Relaxed structures from a DFT study of the aqueous cleavage of the Si-Si bond of Si(SiH3)(OH)2-SiH3 (a cluster model of silicon) by water; 3 further explicit waters

They can include metastable forms and fragments. Learned potentials proposed many of the starting structures.

The reactants' complex (16 H, 6 O and 3 Si atoms, singlet), relaxed in B3LYP-D4 in a continuum of water:
25
pbc="F F F"
O 0.257 0.639 1.186
Si -0.533 -0.663 0.513
O -0.298 -0.688 -1.135
Si -2.806 -0.329 1.029
Si 0.377 -2.69 1.287
O 2.445 -0.653 -1.702
O -0.494 2.995 -0.117
O 2.891 0.516 0.745
O -1.274 1.524 -2.3
H 1.254 0.63 1.109
H -0.667 0.086 -1.649
H -3.637 -1.394 0.408
H -3.269 0.99 0.52
H -3.018 -0.367 2.501
H 1.811 -2.801 0.904
H -0.357 -3.846 0.707
H 0.277 -2.767 2.768
H 2.621 -0.059 -2.448
H 1.464 -0.686 -1.626
H -1.23 3.401 0.365
H -0.217 2.23 0.44
H 2.855 0.09 -0.149
H 3.345 -0.126 1.313
H -1.022 2.163 -1.586
H -0.774 1.804 -3.082

The products' complex (16 H, 6 O and 3 Si atoms, singlet), relaxed in B3LYP-D4 in a continuum of water:
25
pbc="F F F"
O 0.141 0.375 -1.039
Si -0.97 -0.726 -0.556
O -0.603 -1.429 0.878
Si -1.148 -2.403 -2.177
Si 3.175 -1.008 -0.236
O 0.327 0.293 2.743
O 0.398 2.309 0.861
O -2.253 2.762 0.54
O -2.393 0.139 -0.408
H 0.351 1.123 -0.423
H 2.631 -0.407 1.004
H 0.13 -3.149 -2.313
H -1.495 -1.81 -3.495
H -2.219 -3.364 -1.799
H 2.274 -2.079 -0.721
H 3.332 0.034 -1.278
H 4.508 -1.596 0.058
H -0.267 -0.847 1.614
H 0.442 1.087 2.168
H -0.53 2.653 0.778
H 0.986 3.078 0.828
H -2.389 1.865 0.158
H 1.228 0.034 2.991
H -2.499 3.378 -0.167
H -3.155 -0.311 -0.009

An intermediate (16 H, 6 O and 3 Si atoms, singlet), relaxed in B3LYP-D4 in a continuum of water:
25
pbc="F F F"
O 1.061 -0.247 -1.103
Si 0.271 1.05 -0.286
O 1.246 2.155 -1.304
Si 1.18 1.838 1.752
Si -1.802 1.825 -1.125
O 0.808 -2.298 1.742
O -1.763 -2.313 -0.725
O -0.617 -0.305 0.643
O 0.782 -2.718 -0.8
H 1.697 0.066 -1.764
H 1.078 3.092 -1.127
H 2.358 0.998 2.133
H 1.671 3.247 1.704
H 0.231 1.755 2.902
H -2.92 1.738 -0.138
H -2.217 0.981 -2.288
H -1.778 3.233 -1.62
H 0.296 -1.481 1.478
H 1.65 -1.975 2.101
H -1.483 -1.491 -0.231
H -2.159 -1.999 -1.552
H -1.24 0.059 1.29
H 0.918 -2.747 0.212
H -0.234 -2.756 -0.897
H 0.964 -1.705 -0.997

An intermediate (16 H, 6 O and 3 Si atoms, singlet), relaxed in B3LYP-D4 in a continuum of water:
25
pbc="F F F"
O 1.384 0.02 0.813
Si 0.565 -1.3 1.328
O 1.267 -1.941 2.67
Si 0.431 -3.002 -0.272
Si 1.252 0.361 -2.373
O -0.956 -0.721 1.722
O 0.62 2.563 1.503
O -1.719 1.682 1.03
O -2.138 1.72 -1.495
H 1.397 0.158 -0.223
H 1.465 -1.372 3.431
H 1.779 -3.33 -0.802
H -0.152 -4.227 0.34
H -0.442 -2.573 -1.394
H -0.154 0.63 -2.922
H 1.957 1.467 -3.146
H 1.579 -0.792 -3.31
H -1.533 0.726 1.297
H -1.588 -1.303 2.174
H 0.98 3.184 0.85
H 1.041 1.69 1.299
H -1.894 1.685 0.015
H -0.818 2.162 1.195
H -1.398 1.299 -1.982
H -2.928 1.214 -1.748
